Relaxed structures: amorphous Ni44P25Pt16Au15

A learned potential made each cell by melting and quenching, and DFT then relaxed it at 0 K.

A cell of the glass, with its volume free (15 Au, 44 Ni, 25 P and 16 Pt atoms), relaxed in r2SCAN:
100
Lattice="11.0067 0 0 0 11.0067 0 0 0 11.0067" pbc="T T T"
Ni 10.412 1.22 0.208
Ni 7.144 5.84 0.39
Ni 4.842 4.609 0.551
Pt 7.924 1.962 0.687
Ni 9.695 5.488 0.828
Au 1.487 8.934 0.838
Au 4.179 10.279 0.916
Au 5.203 1.86 1.132
P 9.906 3.248 1.138
Ni 2.629 5.606 1.095
P 0.653 6.638 1.139
Pt 1.666 0.607 1.309
Ni 8.216 8.045 1.435
Ni 2.761 3.013 1.461
Ni 3.892 7.859 2.008
P 6.237 9.216 1.985
Ni 10.539 10.17 1.989
P 4.406 5.734 2.361
P 8.138 6.021 2.374
Ni 8.099 10.4 2.416
Au 0.668 4.435 2.497
Ni 6.37 4.624 2.464
Ni 6.197 7.104 2.717
Ni 10.138 6.91 2.794
Pt 9.789 1.662 2.883
Ni 7.019 2.367 3.012
Ni 5.873 0.129 3.117
Ni 9.126 4.225 3.116
Ni 1.659 6.88 3.075
P 9.39 8.848 3.285
P 0.729 0.083 3.499
Pt 1.597 2.161 3.579
Ni 2.952 4.763 3.623
Pt 3.197 10.867 3.607
Au 4.286 2.563 3.667
P 2.808 8.559 3.767
Ni 5.014 8.993 3.92
P 7.925 0.786 4.118
Ni 0.584 8.879 4.163
Ni 4.201 6.772 4.334
P 6.272 3.82 4.547
Ni 7.446 5.707 4.453
Ni 9.86 10.665 4.577
P 6.214 7.494 4.996
Ni 8.246 3.031 5.068
Pt 10.968 6.223 5.101
Ni 6.965 9.796 5.136
P 10.145 4.1 5.224
P 4.92 10.798 5.224
Ni 6.105 1.629 5.273
Pt 9.159 8.341 5.493
Pt 1.498 3.819 5.629
Ni 2.292 7.587 5.608
Ni 10.667 1.926 5.68
P 3.127 5.507 5.74
Ni 1.322 10.973 5.653
Pt 5.477 5.312 6.222
Pt 8.393 0.776 6.43
Ni 4.561 8.923 6.473
Au 4.011 3.014 6.73
Au 8.672 5.964 6.72
Ni 3.48 0.432 6.841
Ni 0.452 8.41 6.834
P 1.618 1.825 6.858
P 2.39 9.5 6.926
Ni 6.771 7.729 7.078
P 7.887 9.659 7.114
Ni 5.981 10.906 7.27
Pt 9.408 3.422 7.4
Au 6.713 2.723 7.549
Pt 1.423 5.781 7.514
Au 10.581 10.681 7.652
Ni 2.926 7.798 8.095
Pt 9.204 8.338 8.403
P 4.771 1.256 8.534
P 5.13 7.953 8.537
Ni 0.284 1.92 8.629
Ni 2.183 3.498 8.641
Au 4.307 5.599 8.727
Au 7.166 5.08 8.828
P 0.464 7.534 8.821
P 0.057 4.172 8.855
Au 8.747 1.292 9.122
Ni 1.427 9.527 9.113
Pt 4.048 10.011 9.084
Ni 9.765 5.925 9.162
Ni 5.006 3.224 9.531
Au 6.476 0.053 10.03
P 1.089 0.468 10.036
Ni 9.229 3.722 10.124
Ni 1.104 5.816 10.122
Pt 3.144 1.544 10.218
P 8.228 7.326 10.248
P 2.988 4.038 10.569
Au 3.416 7.499 10.572
Pt 6.152 8.309 10.706
Ni 0.745 3.364 10.823
Ni 10.369 7.79 10.77
P 6.722 3.741 10.874
Au 8.995 10.1 10.883

A cell of the glass, with its volume free (15 Au, 44 Ni, 25 P and 16 Pt atoms), relaxed in r2SCAN:
100
Lattice="11.0082 0 0 0 11.0082 0 0 0 11.0082" pbc="T T T"
P 1.602 3.241 0.321
Ni 10.376 4.426 0.299
Au 3.792 9.75 0.347
P 6.638 0.146 0.422
Ni 8.88 0.707 0.502
Ni 6.139 5.882 0.467
P 8.193 3.759 0.559
Ni 2.862 1.405 0.816
Pt 6.319 8.868 0.837
Au 0.983 7.83 0.976
Pt 0.241 1.577 1.187
Ni 1.696 5.297 1.157
Ni 8.507 5.844 1.396
Au 4.053 7.115 1.482
Au 9.869 9.464 1.461
Au 4.322 4.199 1.714
Pt 5.324 1.556 1.779
P 10.697 5.922 1.904
Au 1.72 10.291 2.021
Ni 6.839 4.034 2.204
Ni 2.039 3.203 2.429
Pt 9.375 3.386 2.582
Pt 7.559 10.768 2.552
P 9.413 1.105 2.732
Ni 7.915 8.03 2.692
Au 4.836 9.951 2.991
P 7.202 5.971 3.266
Pt 3.122 1.175 3.529
Au 2.894 5.527 3.627
P 6.017 2.629 3.727
Ni 0.376 4.738 3.693
Ni 9.463 6.369 3.712
Au 2.775 8.343 3.735
Au 0.096 8.749 3.839
Pt 0.404 0.826 3.889
Pt 5.508 7.371 3.947
Ni 5.546 4.736 4.129
Ni 7.931 1.691 4.332
P 1.392 2.882 4.414
Ni 8.032 4.324 4.638
Ni 9.347 10.562 4.636
P 8.847 8.312 4.659
Ni 5.619 0.709 4.762
Pt 6.943 9.567 4.925
Ni 10.223 2.989 5.109
Ni 4.409 2.807 5.217
P 10.002 5.116 5.467
Au 1.003 6.673 5.475
Ni 1.768 10.277 5.473
Ni 4.37 9.569 5.712
P 3.639 0.66 5.761
Ni 3.737 7.022 5.834
P 4.308 4.892 5.871
Ni 2.256 4.09 6.015
Ni 8.473 6.574 6.028
Ni 1.256 1.64 6.235
P 8.006 2.492 6.366
P 10.664 11.005 6.402
Ni 8.116 0.278 6.587
Ni 6.323 4.025 6.573
Pt 6.124 7.727 6.686
P 2.588 8.66 6.683
Ni 9.311 9.045 6.664
Pt 5.977 1.562 7.238
Ni 9.939 1.923 7.348
Ni 8.709 4.348 7.323
Ni 0.102 4.391 7.254
Ni 3.473 2.112 7.38
P 7.071 5.79 7.624
Ni 0.673 9.387 7.558
Ni 2.966 10.636 7.688
Ni 4.913 5.529 7.843
Au 2.317 6.012 7.83
Pt 10.457 6.976 7.869
P 1.56 2.971 7.968
P 7.772 9.661 8.127
Au 5.373 10.057 8.207
P 4.978 3.317 8.528
Ni 1.01 0.905 8.554
Ni 9.777 10.665 8.593
Ni 7.85 7.542 8.668
P 10.109 5.007 9.148
Au 2.553 8.539 9.227
Pt 7.415 0.654 9.339
P 10.529 8.735 9.377
Au 5.201 7.599 9.524
Pt 8.993 2.872 9.598
Ni 1.251 4.542 9.617
Ni 2.96 2.655 9.674
P 2.786 0.409 9.77
Ni 7.914 5.28 9.756
P 10.474 1.163 10.054
Ni 4.906 0.923 10.206
Pt 4.071 5.019 10.16
Ni 8.529 9.248 10.295
P 2.347 6.419 10.372
Ni 0.734 10.262 10.436
Pt 6.164 3.265 10.537
Ni 9.83 6.94 10.496
P 7.682 7.27 10.883

A cell of the glass, with its volume free (15 Au, 44 Ni, 25 P and 16 Pt atoms), relaxed in r2SCAN:
100
Lattice="10.9929 0 0 0 10.9929 0 0 0 10.9929" pbc="T T T"
Ni 7.708 7.328 0.026
Pt 3.742 8.795 0.014
P 9.395 5.825 0.079
Ni 9.984 10.383 0.082
Pt 5.761 5.357 0.23
Au 3.067 4.547 0.298
P 10.782 1.937 0.523
Pt 2.262 1.863 0.572
P 2.081 7.29 0.601
Ni 1.14 9.223 0.574
Ni 0.601 5.72 0.825
P 5.605 7.584 0.771
Ni 4.475 0.218 0.976
Au 6.922 3.002 1.173
Ni 10.024 3.953 1.295
Ni 7.752 10.65 1.277
Ni 3.787 6.635 1.697
Ni 8.002 5.339 1.805
Ni 9.552 7.354 1.763
Ni 0.494 0.341 1.865
P 10.402 9.378 1.981
Pt 9.159 1.77 2.329
P 3.277 1.214 2.542
Au 4.541 4.073 2.53
Au 5.691 9.402 2.533
Au 2.749 9.785 2.648
P 0.713 4.406 2.676
Pt 0.991 7.566 2.745
Ni 6.016 6.477 2.755
Pt 5.471 1.537 3.144
P 7.478 0.38 3.279
P 8.677 3.906 3.332
P 8.094 6.928 3.306
Ni 2.071 2.794 3.54
Pt 8.589 9.269 3.455
Ni 10.122 5.646 3.687
P 0.522 1.182 3.845
Au 2.397 5.458 3.944
Ni 0.336 9.901 3.943
Ni 6.618 4.406 4.065
Pt 3.967 7.579 4.127
Ni 10.639 3.158 4.185
Ni 7.657 2.219 4.468
Ni 2.486 0.589 4.616
Ni 6.59 8.064 4.622
P 10.979 7.754 4.895
P 5.499 6.183 5.026
Au 4.568 10.063 5.073
Au 9.564 0.54 5.16
Ni 7.077 10.603 5.344
Pt 4.379 4.131 5.437
Ni 8.824 7.051 5.361
Ni 8.684 4.287 5.543
Ni 5.336 1.624 5.695
Au 2.077 8.917 5.688
P 2.894 2.347 5.828
Ni 1.468 3.949 5.925
P 6.659 3.289 6.093
Ni 9.842 9.216 6.099
P 7.688 8.778 6.328
Pt 10.919 6.002 6.421
Au 2.808 6.332 6.703
Ni 6.662 6.806 6.793
Au 0.751 0.064 6.917
Ni 7.718 1.387 6.911
Pt 10.255 2.511 6.864
Pt 3.504 0.57 7.211
P 5.915 0.196 7.328
P 8.619 5.695 7.258
Ni 5.81 4.673 7.541
Ni 1.752 2.418 7.926
Ni 8.022 3.613 7.864
P 0.401 4.162 7.868
Pt 0.437 8.295 8.015
Pt 6.046 9.049 8.082
Ni 5.658 2.266 8.191
Au 3.243 8.913 8.24
Pt 8.676 7.932 8.27
Au 3.514 4.203 8.524
Ni 9.617 10.401 8.495
P 8.973 1.654 8.673
Au 4.804 6.682 8.807
Ni 10.134 5.671 8.97
Ni 7.332 0.179 9.121
Ni 7.414 5.783 9.085
P 3.252 1.699 9.35
Ni 0.064 1.181 9.439
Au 1.845 6.397 9.374
Ni 4.84 0.09 9.454
P 6.493 3.864 9.553
P 0.534 9.911 9.562
Ni 2.427 10.759 10
Pt 0.615 3.687 10.112
Ni 8.646 3.88 10.199
P 8.366 9.274 10.162
Ni 10.228 7.859 10.421
Ni 4.876 2.529 10.54
Ni 6.279 9.411 10.715
Ni 8.698 1.479 10.79
P 6.346 0.79 10.983

A cell of the glass, with its volume free (15 Au, 44 Ni, 25 P and 16 Pt atoms), relaxed in r2SCAN:
100
Lattice="11.0199 0 0 0 11.0199 0 0 0 11.0199" pbc="T T T"
Pt 8.686 9.424 0.037
Ni 10.808 5.346 0.115
Pt 0.924 2.998 0.236
P 5.842 1.131 0.495
Ni 7.91 1.903 0.518
Ni 8.368 5.93 0.636
Au 6.266 8.11 0.675
Pt 1.471 8.737 0.691
Ni 3.971 4.253 0.832
Ni 4.505 10.277 0.827
P 10.141 1.728 0.921
Au 2 6.132 1.221
Ni 10.831 10.718 1.341
Ni 4.002 1.603 1.525
Ni 9.204 3.654 1.557
Ni 3.815 8.103 1.743
Au 6.482 4.609 1.926
P 10.151 6.463 1.865
Pt 7.031 10.632 1.881
P 2.428 3.003 1.951
P 4.509 6.085 1.971
Ni 8.427 7.881 2.265
P 9.204 10.001 2.515
Ni 0.254 4.707 2.596
Pt 2.156 10.587 2.595
Ni 0.629 1.971 2.678
Ni 9.221 1.257 2.853
Pt 10.942 8.405 2.903
Au 6.662 2.106 3.043
Ni 5.733 8.642 3.289
Pt 3.424 4.492 3.35
Pt 4.817 0.065 3.545
Pt 8.72 5.483 3.456
P 10.041 3.313 3.652
P 3.616 9.078 3.694
Ni 2.908 1.868 3.795
Ni 5.358 6.276 3.952
Au 1.632 6.581 3.976
P 7.291 7.269 4.036
Ni 7.92 9.441 4.175
P 1.457 0.311 4.637
Ni 1.64 9.065 4.836
Ni 1.234 3.821 4.896
Ni 10.819 1.722 4.981
Pt 5.82 3.84 4.98
Au 10.299 10.167 5.112
Pt 8.1 0.862 5.301
P 6.267 10.469 5.25
P 3.611 3.301 5.391
Ni 10.516 5.696 5.425
Ni 3.857 8.002 5.569
Pt 8.86 3.613 5.668
Ni 3.695 5.513 5.712
Ni 4.905 1.458 5.766
Ni 7.163 5.923 5.762
Ni 6.396 8.322 5.817
Ni 3.231 10.484 5.91
Ni 2.27 1.727 6.141
Au 9.203 7.901 6.082
P 1.564 5.775 6.255
P 6.966 2.499 6.445
P 0.44 2.872 6.814
P 5.266 6.802 6.914
P 2.286 8.805 7.014
P 8.935 5.54 7.073
Ni 0.531 7.485 7.088
Ni 9.824 1.559 7.184
Ni 2.394 3.97 7.202
Ni 5.32 10.282 7.17
P 3.747 0.838 7.619
Pt 5.286 4.616 7.627
Ni 0.066 4.939 7.699
Ni 3.023 6.836 7.666
Au 7.806 9.622 7.735
Au 10.676 10.208 7.834
Ni 7.396 6.977 8.006
Pt 5.695 1.955 8.234
Ni 7.749 3.791 8.18
Au 1.384 1.328 8.504
Ni 3.252 9.967 8.633
Pt 5.169 8.128 8.815
Ni 9.781 8.063 9.046
Au 8.224 0.964 9.083
Ni 1.427 8.335 9.167
Au 10.035 3.136 9.276
Ni 9.146 5.628 9.282
P 0.257 6.469 9.299
Pt 2.12 5.124 9.584
P 4.465 4.745 9.739
Au 5.996 10.568 9.729
Au 3.429 2.539 9.904
Ni 6.537 5.55 9.895
Ni 10.54 0.638 10.094
P 7.955 7.389 10.07
P 10.853 9.529 10.313
P 3.471 8.774 10.52
Ni 5.957 3.164 10.552
P 7.989 3.987 10.613
Ni 4.193 6.645 10.78
Au 2.22 0.316 10.922

A cell of the glass, with its volume free (15 Au, 44 Ni, 25 P and 16 Pt atoms), relaxed in r2SCAN:
100
Lattice="11.0191 0 0 0 11.0191 0 0 0 11.0191" pbc="T T T"
P 5.862 4.105 0.083
Ni 1.336 9.246 0.148
Ni 8.718 1.499 0.505
Ni 9.891 5.887 0.476
Ni 3.339 7.791 0.452
Au 7.254 10.327 0.523
Ni 10.061 10.206 0.586
Pt 3.762 1.574 0.711
Ni 8.537 8.067 0.684
P 10.802 1.331 0.848
Ni 6.352 1.898 0.787
Ni 1.139 6.702 0.755
Ni 7.84 3.997 1.117
Ni 1.432 2.884 1.156
Ni 3.693 10.002 1.294
Au 5.777 8.172 1.473
P 8.092 6.107 1.73
Ni 10.093 3.182 1.823
P 0.44 4.882 1.774
Au 3.294 5.46 1.826
P 5.427 0.129 1.872
Ni 5.969 5.626 1.88
Au 1.503 0.194 2.138
Ni 4.877 3.424 2.146
P 1.89 8.419 2.092
P 8.016 2.294 2.348
P 9.047 9.437 2.432
Ni 9.783 0.613 2.756
P 2.939 2.452 2.801
Ni 9.471 7.311 2.849
Ni 1.289 6.651 3.319
Pt 3.716 7.897 3.26
Ni 7.185 10.139 3.295
Ni 3.835 0.509 3.388
Ni 1.639 4.014 3.445
Pt 0.2 9.225 3.502
Pt 6.224 1.604 3.612
Ni 7.606 4.964 3.608
P 5.369 4.816 3.8
Pt 10.305 5.029 3.89
Au 6.761 7.584 4.104
Pt 8.941 2.669 4.388
Ni 1.921 1.448 4.554
P 10.812 1.206 4.669
Pt 3.43 5.684 4.716
P 10.709 7.198 4.724
Pt 4.08 3.09 4.823
Pt 5.059 9.592 4.751
Ni 9.037 8.678 4.907
Ni 2.092 8.569 5.264
P 2.911 10.614 5.27
P 6.657 0.129 5.357
Pt 8.911 0.171 5.64
P 7.874 4.291 5.717
Ni 6.134 5.599 5.673
Pt 0.481 3.228 5.776
Ni 4.699 0.859 5.851
Ni 1.164 6.041 5.949
Ni 0.678 10.615 5.902
Pt 9.037 6.184 6.135
P 2.504 4.117 6.339
Pt 4.291 7.6 6.36
Pt 10.914 8.25 6.873
Ni 2.481 0.997 6.992
Au 5.862 3.34 6.979
Au 6.944 7.896 6.968
P 8.923 9.369 7.009
Au 8.956 2.616 7.19
P 2.186 7.556 7.286
Ni 6.669 0.875 7.574
P 4.577 1.39 7.883
P 0.621 0.317 8.029
Au 10.789 4.967 7.975
Ni 2.404 5.49 8.092
Au 4.952 9.835 8.07
Ni 3.325 3.137 8.24
Au 5.115 5.71 8.197
Ni 0.857 2.499 8.346
Au 7.755 4.858 8.421
Ni 1.918 9.581 8.393
Pt 7.944 9.997 8.923
Au 9.137 7.133 9.048
Ni 3.592 7.729 8.996
Pt 9.739 1.078 9.183
Ni 10.578 9.521 9.194
Ni 0.996 7.207 9.274
Ni 3.289 0.598 9.371
Ni 5.571 2.441 9.564
P 7.402 1.142 9.762
Au 6.294 8.004 9.753
P 2.15 2.529 10.08
Au 9.597 3.7 10.159
P 2.729 6.045 10.226
P 3.285 9.585 10.162
Ni 1.049 0.534 10.29
Ni 1.149 4.544 10.282
Ni 3.681 3.986 10.625
Ni 7.309 5.857 10.7
Ni 4.877 6.088 10.753
P 10.558 8.017 10.834

A cell of the glass, with its volume free (15 Au, 44 Ni, 25 P and 16 Pt atoms), relaxed in r2SCAN:
100
Lattice="10.9946 0 0 0 10.9946 0 0 0 10.9946" pbc="T T T"
P 9.8 4.907 0.022
Ni 3.248 1.426 0.06
Ni 8.069 3.389 0.093
Pt 4.45 5.493 0.094
Ni 0.872 5.751 0.411
P 8.137 8.382 0.357
Pt 2.06 10.094 0.415
Ni 10.698 0.439 0.587
P 4.298 3.251 0.605
Pt 5.997 1.328 0.676
Ni 2.095 3.663 0.818
P 8.87 1.597 1.028
Pt 7.848 5.877 1.007
Ni 10.554 3.208 1.205
Ni 6.105 9.707 1.227
Ni 8.444 10.432 1.3
Pt 10.623 8.798 1.357
Ni 2.587 7.555 1.503
P 3.968 9.375 1.625
Ni 6.062 3.793 1.723
Ni 1.627 1.345 2.006
Au 5.594 7.217 2.015
P 0.683 6.901 2.241
Ni 4.145 0.484 2.484
Ni 8.048 8.12 2.473
P 0.426 10.561 2.604
Ni 3.607 2.902 2.662
Au 3.656 5.456 2.742
Ni 7.661 1.247 2.867
P 1.112 3.246 2.923
Ni 10.204 1.424 2.958
P 5.604 2.078 2.997
Pt 8.649 3.637 3.014
Ni 10.841 5.066 3.079
P 8.763 5.973 3.136
Ni 2.45 9.783 3.17
P 7.357 10.088 3.187
Au 6.435 5.093 3.894
Ni 10.313 7.355 3.874
Pt 9.569 9.937 3.913
Au 5.171 9.477 3.979
Au 2.061 7.374 4.214
Ni 1.89 4.657 4.351
P 3.229 0.39 4.512
Ni 1.027 0.312 4.582
Ni 2.284 2.342 4.624
P 8.867 1.818 4.772
Ni 10.829 2.924 4.808
Ni 6.675 2.528 4.86
Au 4.691 6.971 4.946
Pt 7.965 7.183 4.977
Ni 7.394 0.117 5.198
Au 4.321 3.895 5.194
Pt 0.519 9.167 5.71
Pt 10.981 5.439 5.794
Au 8.503 4.176 6.013
P 9.967 7.561 6.112
Ni 10.174 0.682 6.213
Ni 4.376 10.642 6.181
P 5.84 1.185 6.42
Ni 8.811 9.442 6.392
P 1.193 1.816 6.465
Au 2.773 5.73 6.592
Au 6.189 8.707 6.569
Ni 3.602 1.898 6.679
Au 2.955 8.555 6.663
Au 6.246 5.606 6.768
Ni 8.139 1.79 7.147
Ni 10.628 3.048 7.294
Ni 1.909 10.907 7.297
Ni 5.918 3.114 7.381
Pt 0.502 7.194 7.882
Au 8.289 7.345 7.901
Ni 6.789 10.854 7.916
P 0.46 4.882 8.018
P 8.978 10.874 8.006
Ni 10.895 9.768 8.087
P 3.959 3.284 8.346
Au 4.503 7.085 8.41
Ni 4.532 9.758 8.567
Ni 2.106 2.003 8.733
Pt 9.099 4.736 8.772
Ni 4.653 1.199 8.884
P 7.564 2.976 8.908
Pt 10.62 1.184 9.042
Ni 2.235 8.7 9.181
Pt 2.475 4.812 9.262
P 2.889 10.938 9.284
Au 6.662 5.748 9.544
Pt 6.611 8.58 9.703
Ni 0.226 3.648 9.836
Ni 8.094 1.053 9.895
Ni 5.611 3.382 9.859
P 0.296 8.995 10.038
Ni 9.269 9.813 9.992
P 6.025 10.776 9.969
Pt 9.858 7.18 10.231
P 2.617 6.854 10.396
P 1.1 1.94 10.812
Ni 4.249 8.259 10.786
